Relaxed structures from a DFT study of these cases:
- the reaction Zr* + F* + CH4(g) → Zr(CH3)* + HF(g) at a top Zr atom (originally bonded to 6 F) on amorphous ZrF4
- the reaction Zr(CH3)* + 3 F* → Zr vacancy + ZrF3(CH3)(g) at a top Zr atom (originally bonded to 6 F) on amorphous ZrF4
- the reaction Zr* + 4 F* → Zr vacancy + ZrF4(g) at a top Zr atom (originally bonded to 6 F) on amorphous ZrF4
- the reaction Zr* + 4 F* + CH4(g) → Zr vacancy + ZrF3(CH3)(g) + HF(g) at a top Zr atom (originally bonded to 6 F) on amorphous ZrF4
- the reaction Zr* + F* + Al(CH3)3(g) → Zr(CH3)* + AlF(CH3)2(g) at a top Zr atom (originally bonded to 6 F) on amorphous ZrF4
- the reaction Zr* + 4 F* + Al(CH3)3(g) → Zr vacancy + ZrF3(CH3)(g) + AlF(CH3)2(g) at a top Zr atom (originally bonded to 6 F) on amorphous ZrF4
- a top Zr atom (originally bonded to 6 F) carrying 1 CH3 (the surface has 1 F fewer) on amorphous ZrF4

They can include metastable forms and reference structures, such as a clean host or a free molecule. Learned potentials proposed many of the starting structures, and made any amorphous part.

A slab (CF83H3Zr21), relaxed in r2SCAN+rVV10 with the first 29 atoms held:
108
Lattice="11.8 0 0 0 11.8 0 0 0 32.5" pbc="T T F"
F 5.17 3.667 6
F 0.532 4.225 6.299
F 5.885 0.834 6.603
F 3.021 1.759 6.646
F 0.841 9.251 6.901
F 9.832 0.775 7.142
Zr 4.769 2.257 7.186
F 8.232 7.753 7.41
F 10.081 3.403 7.685
F 5.358 6.38 7.696
F 0.776 6.566 7.722
Zr 11.765 4.638 8.037
F 10.121 5.927 7.964
F 6.467 2.883 8.49
F 3.026 7.664 8.563
Zr 1.106 8.451 8.568
F 0.235 2.608 8.72
F 3.941 3.478 8.74
F 10.767 8.273 8.673
F 2.725 10.107 8.707
Zr 10.246 1.605 8.767
F 4.37 0.72 8.857
F 1.751 4.505 8.991
F 11.655 0.06 9.06
Zr 8.93 7.241 9.077
F 4.989 9.115 9.229
Zr 4.928 7.051 9.395
F 8.822 0.213 9.552
F 8.221 5.291 9.582
F 6.932 7.458 9.713
F 8.896 2.824 9.785
F 8.552 9.284 9.758
Zr 4.131 10.901 9.956
F 6.304 10.95 10.031
F 11.122 4.893 10.078
F 5.786 5.218 10.101
F 0.649 9.696 10.086
F 3.441 5.914 10.197
F 0.817 7.103 10.239
Zr 7.029 3.536 10.329
Zr 3.092 3.91 10.59
F 2.242 11.655 10.573
F 10.869 1.407 10.846
F 2.142 2.293 10.849
F 5.006 3.1 10.937
F 9.974 7.083 10.889
F 7.016 1.689 11.014
F 10.284 10.58 11.148
Zr 8.105 10.816 11.081
Zr 0.279 11.541 11.131
F 3.569 9.547 11.395
F 1.39 4.756 11.458
F 5.014 7.508 11.477
F 4.501 0.301 11.577
Zr 11.634 6.098 11.765
F 7.705 4.06 12.156
F 2.533 7.282 12.307
F 8.295 9.209 12.315
F 8.883 0.339 12.395
F 3.616 4.426 12.535
F 10.063 5.056 12.546
F 0.828 10.18 12.523
F 6.574 11.065 12.487
F 0.638 0.935 12.739
F 11.65 7.9 12.712
F 8.06 6.639 13.024
Zr 3.965 8.309 13.118
F 0.529 5.613 13.564
F 6.046 8.415 13.594
F 4.413 10.294 13.633
Zr 5.208 0.479 13.659
F 3.106 0.804 13.688
F 5.115 2.55 13.725
F 9.201 2.563 13.874
F 10.587 10.833 13.917
F 6.229 4.919 13.968
Zr 8.436 4.711 14.093
F 7.134 1.018 14.192
F 4.349 6.602 14.168
Zr 7.985 8.305 14.345
F 2.374 8.877 14.285
Zr 9.21 0.566 14.534
F 0.545 3.223 14.464
F 10.008 8.385 14.507
Zr 0.229 9.28 14.471
Zr 4.297 4.449 14.587
F 8.222 10.434 14.562
Zr 1.41 1.424 14.791
F 1.242 11.119 14.805
F 2.972 2.913 14.928
F 11.114 1.146 15.113
F 10.273 4.803 15.053
F 2.559 5.384 15.27
F 8.297 6.419 15.312
F 0.611 7.404 15.261
F 4.984 0.206 15.495
F 7.798 3.78 15.596
Zr 0.447 5.221 15.688
F 7.121 8.56 15.995
F 11.501 9.684 16.228
F 8.772 0.638 16.343
F 4.972 4.333 16.32
F 1.742 1.188 16.606
F 1.064 3.921 16.925
H 10.497 6.958 17.087
C 11.193 6.164 17.366
H 10.665 5.409 17.955
H 0.172 6.605 18.004

A slab (CF83H3Zr21), relaxed in r2SCAN+rVV10 with the first 29 atoms held:
108
Lattice="11.8 0 0 0 11.8 0 0 0 32.5" pbc="T T F"
F 5.17 3.667 6
F 0.532 4.225 6.299
F 5.885 0.834 6.603
F 3.021 1.759 6.646
F 0.841 9.251 6.901
F 9.832 0.775 7.142
Zr 4.769 2.257 7.186
F 8.232 7.753 7.41
F 10.081 3.403 7.685
F 5.358 6.38 7.696
F 0.776 6.566 7.722
Zr 11.765 4.638 8.037
F 10.121 5.927 7.964
F 6.467 2.883 8.49
F 3.026 7.664 8.563
Zr 1.106 8.451 8.568
F 0.235 2.608 8.72
F 3.941 3.478 8.74
F 10.767 8.273 8.673
F 2.725 10.107 8.707
Zr 10.246 1.605 8.767
F 4.37 0.72 8.857
F 1.751 4.505 8.991
F 11.655 0.06 9.06
Zr 8.93 7.241 9.077
F 4.989 9.115 9.229
Zr 4.928 7.051 9.395
F 8.822 0.213 9.552
F 8.221 5.291 9.582
F 6.929 7.454 9.741
F 8.906 2.827 9.792
F 8.546 9.29 9.772
Zr 4.12 10.897 9.961
F 6.295 10.956 10.043
F 11.183 4.895 10.093
F 5.762 5.203 10.1
F 3.411 5.923 10.12
F 0.645 9.7 10.097
F 0.806 7.112 10.249
Zr 7.03 3.533 10.342
Zr 3.121 3.919 10.564
F 2.229 11.661 10.555
F 2.176 2.299 10.814
F 10.872 1.403 10.854
F 5.017 3.031 10.884
F 10.002 7.055 10.873
F 7.047 1.683 11.02
Zr 8.096 10.833 11.078
Zr 0.276 11.541 11.115
F 10.271 10.586 11.162
F 3.504 9.52 11.371
F 1.45 4.745 11.506
F 4.927 7.482 11.494
F 4.461 0.254 11.607
Zr 11.678 6.09 11.818
F 7.646 4.142 12.167
F 3.882 4.667 12.333
F 2.407 7.268 12.288
F 8.227 9.238 12.33
F 8.872 0.39 12.363
F 10.107 5.014 12.514
F 6.558 11.074 12.502
F 0.78 10.214 12.555
F 0.748 0.992 12.674
F 11.589 7.891 12.77
F 8.134 6.712 13.045
Zr 3.851 8.27 13.118
F 5.032 2.477 13.586
F 0.597 5.564 13.633
F 5.942 8.313 13.62
F 4.364 10.215 13.615
Zr 5.215 0.42 13.686
F 3.166 0.661 13.88
F 9.179 2.71 13.891
F 2.611 3.033 13.87
F 10.536 10.914 13.907
F 6.147 4.927 14.038
F 7.125 1.153 14.135
Zr 8.42 4.856 14.111
F 4.144 6.57 14.21
F 2.223 8.838 14.296
Zr 4.199 4.356 14.404
Zr 7.866 8.414 14.378
Zr 9.153 0.679 14.496
F 9.881 8.517 14.526
Zr 0.105 9.354 14.485
F 8.16 10.581 14.524
Zr 1.397 1.489 14.707
F 11.112 1.279 14.918
F 1.151 11.213 14.86
F 10.161 5.419 14.976
F 0.612 3.325 15.254
F 7.931 6.572 15.346
F 0.266 7.455 15.307
F 2.549 5.063 15.37
F 5.221 11.799 15.503
F 7.881 3.953 15.667
Zr 0.434 5.386 15.852
F 4.693 3.547 16.019
F 7.032 8.847 16.007
F 8.835 0.741 16.328
F 11.427 9.782 16.253
F 2.231 1.437 16.379
F 11.185 4.599 17.21
H 2.275 7.089 17.16
C 1.503 6.393 17.496
H 1.967 5.626 18.127
H 0.775 6.937 18.106

A slab (CF83H3Zr21), relaxed in r2SCAN+rVV10 with the first 29 atoms held:
108
Lattice="11.8 0 0 0 11.8 0 0 0 32.5" pbc="T T F"
F 5.17 3.667 6
F 0.532 4.225 6.299
F 5.885 0.834 6.603
F 3.021 1.759 6.646
F 0.841 9.251 6.901
F 9.832 0.775 7.142
Zr 4.769 2.257 7.186
F 8.232 7.753 7.41
F 10.081 3.403 7.685
F 5.358 6.38 7.696
F 0.776 6.566 7.722
Zr 11.765 4.638 8.037
F 10.121 5.927 7.964
F 6.467 2.883 8.49
F 3.026 7.664 8.563
Zr 1.106 8.451 8.568
F 0.235 2.608 8.72
F 3.941 3.478 8.74
F 10.767 8.273 8.673
F 2.725 10.107 8.707
Zr 10.246 1.605 8.767
F 4.37 0.72 8.857
F 1.751 4.505 8.991
F 11.655 0.06 9.06
Zr 8.93 7.241 9.077
F 4.989 9.115 9.229
Zr 4.928 7.051 9.395
F 8.822 0.213 9.552
F 8.221 5.291 9.582
F 6.932 7.459 9.713
F 8.895 2.824 9.785
F 8.553 9.284 9.757
Zr 4.132 10.901 9.956
F 6.304 10.949 10.03
F 11.121 4.892 10.078
F 5.787 5.219 10.1
F 0.649 9.696 10.086
F 3.441 5.913 10.198
F 0.817 7.103 10.239
Zr 7.029 3.536 10.329
Zr 3.091 3.91 10.591
F 2.243 11.654 10.574
F 10.869 1.407 10.846
F 2.139 2.293 10.846
F 5.005 3.101 10.937
F 9.973 7.084 10.89
F 7.015 1.69 11.015
F 10.284 10.581 11.149
Zr 8.105 10.815 11.081
Zr 0.28 11.542 11.13
F 3.572 9.548 11.396
F 1.389 4.758 11.458
F 5.015 7.508 11.477
F 4.504 0.302 11.576
Zr 11.632 6.098 11.764
F 7.706 4.06 12.155
F 2.536 7.283 12.307
F 8.297 9.209 12.314
F 8.883 0.339 12.395
F 3.612 4.421 12.539
F 10.062 5.059 12.55
F 0.83 10.179 12.522
F 6.576 11.064 12.486
F 0.639 0.933 12.738
F 11.652 7.901 12.71
F 8.056 6.639 13.023
Zr 3.967 8.308 13.119
F 0.525 5.616 13.564
F 6.048 8.417 13.594
F 4.415 10.296 13.634
Zr 5.208 0.479 13.658
F 3.106 0.808 13.681
F 5.119 2.55 13.721
F 9.196 2.564 13.873
F 10.589 10.833 13.917
F 6.231 4.915 13.969
Zr 8.436 4.706 14.094
F 7.134 1.013 14.196
F 4.349 6.6 14.167
Zr 7.988 8.302 14.343
F 2.378 8.877 14.285
F 0.564 3.221 14.446
Zr 9.212 0.564 14.533
F 10.011 8.384 14.504
Zr 0.232 9.281 14.468
Zr 4.298 4.445 14.591
F 8.225 10.432 14.56
Zr 1.415 1.423 14.791
F 1.246 11.119 14.803
F 2.988 2.903 14.952
F 11.114 1.155 15.105
F 10.277 4.788 15.055
F 2.558 5.378 15.265
F 8.312 6.416 15.31
F 0.616 7.407 15.26
F 4.974 0.214 15.495
F 7.799 3.778 15.6
Zr 0.444 5.224 15.686
F 7.125 8.554 15.993
F 11.503 9.685 16.226
F 8.777 0.634 16.343
F 4.976 4.353 16.325
F 1.727 1.186 16.61
F 1.049 3.917 16.921
H 10.502 6.969 17.078
C 11.193 6.174 17.361
H 10.661 5.422 17.951
H 0.173 6.613 17.998

A slab (CF83H3Zr21), relaxed in r2SCAN+rVV10 with the first 29 atoms held:
108
Lattice="11.8 0 0 0 11.8 0 0 0 32.5" pbc="T T F"
F 5.17 3.667 6
F 0.532 4.225 6.299
F 5.885 0.834 6.603
F 3.021 1.759 6.646
F 0.841 9.251 6.901
F 9.832 0.775 7.142
Zr 4.769 2.257 7.186
F 8.232 7.753 7.41
F 10.081 3.403 7.685
F 5.358 6.38 7.696
F 0.776 6.566 7.722
Zr 11.765 4.638 8.037
F 10.121 5.927 7.964
F 6.467 2.883 8.49
F 3.026 7.664 8.563
Zr 1.106 8.451 8.568
F 0.235 2.608 8.72
F 3.941 3.478 8.74
F 10.767 8.273 8.673
F 2.725 10.107 8.707
Zr 10.246 1.605 8.767
F 4.37 0.72 8.857
F 1.751 4.505 8.991
F 11.655 0.06 9.06
Zr 8.93 7.241 9.077
F 4.989 9.115 9.229
Zr 4.928 7.051 9.395
F 8.822 0.213 9.552
F 8.221 5.291 9.582
F 6.93 7.467 9.719
F 8.894 2.819 9.784
F 8.559 9.288 9.771
Zr 4.132 10.897 9.954
F 6.31 10.948 10.041
F 11.123 4.899 10.074
F 5.797 5.23 10.099
F 0.646 9.695 10.09
F 3.447 5.898 10.194
F 0.806 7.105 10.229
Zr 7.032 3.545 10.332
Zr 3.078 3.896 10.588
F 2.249 11.638 10.583
F 2.135 2.269 10.797
F 10.872 1.403 10.851
F 5.007 3.119 10.936
F 9.969 7.067 10.885
F 7.013 1.702 11.031
Zr 8.11 10.824 11.083
Zr 0.285 11.54 11.133
F 10.278 10.587 11.168
F 1.377 4.739 11.441
F 3.573 9.547 11.398
F 4.978 7.493 11.485
F 4.514 0.295 11.575
Zr 11.644 6.107 11.768
F 7.739 4.118 12.131
F 2.473 7.31 12.241
F 8.261 9.228 12.328
F 8.874 0.377 12.383
F 0.802 10.171 12.537
F 6.566 11.054 12.505
F 3.567 4.353 12.558
F 10.124 5.017 12.563
F 0.688 0.933 12.721
F 11.574 7.908 12.724
F 8.16 6.702 13.034
Zr 3.901 8.277 13.121
F 0.643 5.682 13.542
F 5.986 8.362 13.603
Zr 5.221 0.447 13.652
F 3.131 0.792 13.658
F 5.137 2.526 13.671
F 4.368 10.258 13.652
F 9.194 2.674 13.897
F 6.228 4.91 13.908
F 10.587 10.892 13.932
Zr 8.43 4.827 14.086
F 4.248 6.541 14.135
F 7.135 1.066 14.18
F 2.281 8.773 14.313
F 0.847 3.278 14.361
Zr 7.908 8.397 14.376
Zr 9.218 0.653 14.513
F 9.92 8.476 14.537
Zr 0.156 9.29 14.481
F 8.212 10.535 14.539
Zr 4.335 4.355 14.58
Zr 1.462 1.401 14.793
F 1.265 11.117 14.809
F 11.148 1.268 14.98
F 10.201 5.315 15.049
F 3.163 2.739 15.141
F 2.538 5.142 15.219
F 7.997 6.533 15.331
F 0.307 7.395 15.29
F 5.003 0.179 15.491
F 7.857 3.918 15.629
Zr 0.459 5.196 15.642
F 7.046 8.787 16.003
F 11.49 9.748 16.243
F 8.836 0.712 16.332
F 5.036 4.46 16.305
F 1.595 1.25 16.646
F 11.614 3.743 16.681
H 1.861 6.918 17.395
C 1.189 6.067 17.517
H 1.675 5.298 18.125
H 0.294 6.406 18.057
